Relaxed surfaces of Hf2GaN (P63/mmc)

Miller indices refer to the conventional cell with roughly a = 3.2 Å, c = 14.0 Å. A slab's termination, or an adsorbate's site, needn't be the most stable one. Unless it was free, the lattice is the bulk crystal's, which may come from another functional.

A (10-10) slab (8 Ga, 16 Hf and 8 N atoms), relaxed in r2SCAN:
32
Lattice="3.2046 0 0 0 13.8295 0 0 0 27.0262" pbc="T T F"
Ga 1.602 3.457 7.803
Hf 0 1.229 8.574
Hf 0 5.686 8.574
N 1.602 7.004 9.283
N 1.602 13.74 9.283
Ga 0 3.457 10.323
Hf 0 8.151 10.299
Hf 0 12.593 10.299
Ga 1.602 10.372 11.15
Hf 1.602 1.265 11.217
Hf 1.602 5.65 11.217
N 0 6.951 12.122
N 0 13.793 12.122
Ga 1.602 3.457 13.021
Hf 1.602 8.18 13.084
Hf 1.602 12.565 13.084
Hf 0 1.265 13.942
Hf 0 5.65 13.942
Ga 0 10.372 14.005
N 1.602 0.036 14.904
N 1.602 6.878 14.904
Hf 0 8.18 15.809
Hf 0 12.564 15.809
Ga 0 3.457 15.876
Hf 1.602 1.236 16.727
Hf 1.602 5.679 16.727
Ga 1.602 10.372 16.703
N 0 0.089 17.743
N 0 6.826 17.743
Hf 1.602 8.144 18.452
Hf 1.602 12.6 18.452
Ga 0 10.372 19.224

A (10-11) slab (16 Ga, 32 Hf and 16 N atoms), relaxed in r2SCAN:
64
Lattice="3.2046 0 0 0 28.2104 0 0 0 25.8841" pbc="T T F"
N 0 6.967 7.787
Ga 1.602 3.028 8.07
Ga 0 17.211 8.063
Hf 0 0.709 8.311
Hf 1.602 14.889 8.335
Hf 1.602 7.875 8.631
Hf 0 21.952 8.748
N 0 13.467 8.775
N 1.602 27.5 8.77
Hf 0 5.259 8.929
Hf 1.602 19.374 9.086
Hf 1.602 12.154 9.55
Hf 0 26.194 9.555
Ga 0 9.849 10.017
N 1.602 6.28 10.147
Ga 1.602 23.887 10.054
N 0 20.393 10.271
Ga 0 2.655 10.441
Ga 1.602 16.806 10.479
Hf 1.602 0.31 10.897
Hf 0 14.453 10.93
Hf 0 7.285 11.398
Hf 1.602 21.391 11.44
N 1.602 12.993 11.568
N 0 27.061 11.557
Hf 1.602 4.628 11.714
Hf 0 18.757 11.786
Hf 0 11.595 12.273
Hf 1.602 25.691 12.303
Ga 1.602 9.253 12.709
Ga 0 23.356 12.778
N 0 5.669 12.889
N 1.602 19.812 12.995
Ga 1.602 2.124 13.106
Ga 0 16.227 13.175
Hf 1.602 13.885 13.611
Hf 0 28 13.581
Hf 1.602 6.723 14.098
Hf 0 20.853 14.17
N 0 12.487 14.316
N 1.602 26.629 14.327
Hf 0 4.089 14.444
Hf 1.602 18.195 14.486
Hf 1.602 11.027 14.954
Hf 0 25.17 14.987
Ga 0 8.674 15.405
Ga 1.602 22.825 15.443
N 1.602 5.087 15.613
N 0 19.2 15.737
Ga 0 1.593 15.831
Ga 1.602 15.631 15.868
Hf 0 13.326 16.334
Hf 1.602 27.497 16.329
Hf 0 6.106 16.798
Hf 1.602 20.221 16.955
Hf 1.602 3.528 17.137
N 1.602 12.013 17.109
N 0 26.191 17.114
Hf 0 17.605 17.253
Hf 0 10.591 17.55
Hf 1.602 24.771 17.573
Ga 1.602 8.269 17.821
Ga 0 22.452 17.815
N 1.602 18.513 18.097

A (20-21) slab (16 Ga, 32 Hf and 16 N atoms), relaxed in r2SCAN with the first 28 atoms held:
64
Lattice="3.2046 0 0 1.6023 27.7979 0 0 0 27.8977" pbc="T T F"
Hf 1.602 18.921 11.642
Ga 1.602 2.794 11.883
N 3.205 13.206 11.998
Ga 1.602 23.619 12.113
Hf 1.602 7.491 12.355
Hf 3.205 0.519 12.585
N 3.205 20.086 12.689
Hf 1.602 11.856 12.793
Hf 3.205 4.884 13.023
Ga 1.602 16.554 13.264
N 3.205 26.967 13.379
Ga 3.205 9.581 13.494
Hf 1.602 21.252 13.735
Hf 3.205 14.279 13.966
N 1.602 6.049 14.069
Hf 1.602 25.617 14.173
Hf 3.205 18.644 14.404
Ga 3.205 2.517 14.645
N 1.602 12.929 14.76
Ga 3.205 23.342 14.875
Hf 3.205 7.214 15.116
Hf 1.602 0.242 15.346
N 1.602 19.809 15.45
Hf 3.205 11.579 15.554
Hf 1.602 4.607 15.784
Ga 3.205 16.277 16.025
N 1.602 26.69 16.141
Ga 1.602 9.304 16.256
Hf 3.205 5.454 7.721
Ga 1.602 17.093 8.035
N 1.602 6.69 8.471
Hf 3.205 14.802 8.583
Hf 3.205 19.234 9.019
Ga 3.205 2.948 9.225
N 1.602 13.426 9.162
Hf 3.205 7.738 9.595
Hf 1.602 0.73 9.94
N 1.602 20.47 9.862
Hf 3.205 12.178 10.051
Hf 1.602 5.145 10.262
Ga 3.205 16.837 10.535
N 1.602 27.154 10.533
Ga 1.602 9.873 10.65
Hf 3.205 21.501 10.993
Hf 1.602 14.574 11.231
N 3.205 6.354 11.313
Hf 3.205 25.921 11.429
Hf 3.205 20.992 16.474
Hf 1.602 13.979 16.702
N 3.205 5.723 16.864
Hf 3.205 25.323 16.914
Hf 1.602 18.401 17.141
Ga 1.602 2.256 17.336
N 3.205 12.742 17.607
Ga 1.602 23.064 17.6
Hf 1.602 6.905 17.747
Hf 1.602 27.701 18.07
Hf 1.602 11.365 18.19
N 3.205 19.44 18.262
Ga 3.205 9.056 18.729
N 3.205 26.483 18.995
Hf 1.602 20.676 19.109
Hf 1.602 25.1 19.556
Ga 3.205 22.809 20.108

A (10-12) slab (8 Ga, 16 Hf and 8 N atoms), relaxed in r2SCAN with the first 13 atoms held:
32
Lattice="3.2046 0 0 0 14.9018 0 0 0 24.4852" pbc="T T F"
Hf 0 6.212 10.159
Ga 1.602 0.797 10.976
Hf 0 13.318 11.017
N 0 4.35 11.405
N 1.602 11.801 11.405
Ga 1.602 7.903 11.834
Hf 0 10.283 11.793
Hf 0 2.488 12.651
Hf 1.602 5.178 12.734
Hf 1.602 12.284 13.593
Ga 0 14.665 13.551
N 1.602 3.316 13.98
N 0 10.767 13.98
Hf 0 4.642 7.53
Hf 1.602 7.18 7.62
Ga 0 1.771 8.395
Hf 1.602 14.307 8.533
N 0 12.823 8.72
N 1.602 5.376 8.862
Ga 0 8.962 9.222
Hf 1.602 11.378 9.232
Hf 1.602 3.512 10.048
Ga 0 6.887 14.342
Hf 1.602 9.245 14.368
Hf 0 4.109 15.362
Hf 1.602 1.447 15.462
Hf 0 11.245 16.123
Ga 1.602 13.644 16.059
N 0 2.335 16.31
Ga 1.602 6.09 16.625
N 1.602 9.836 16.67
Hf 0 8.367 16.837
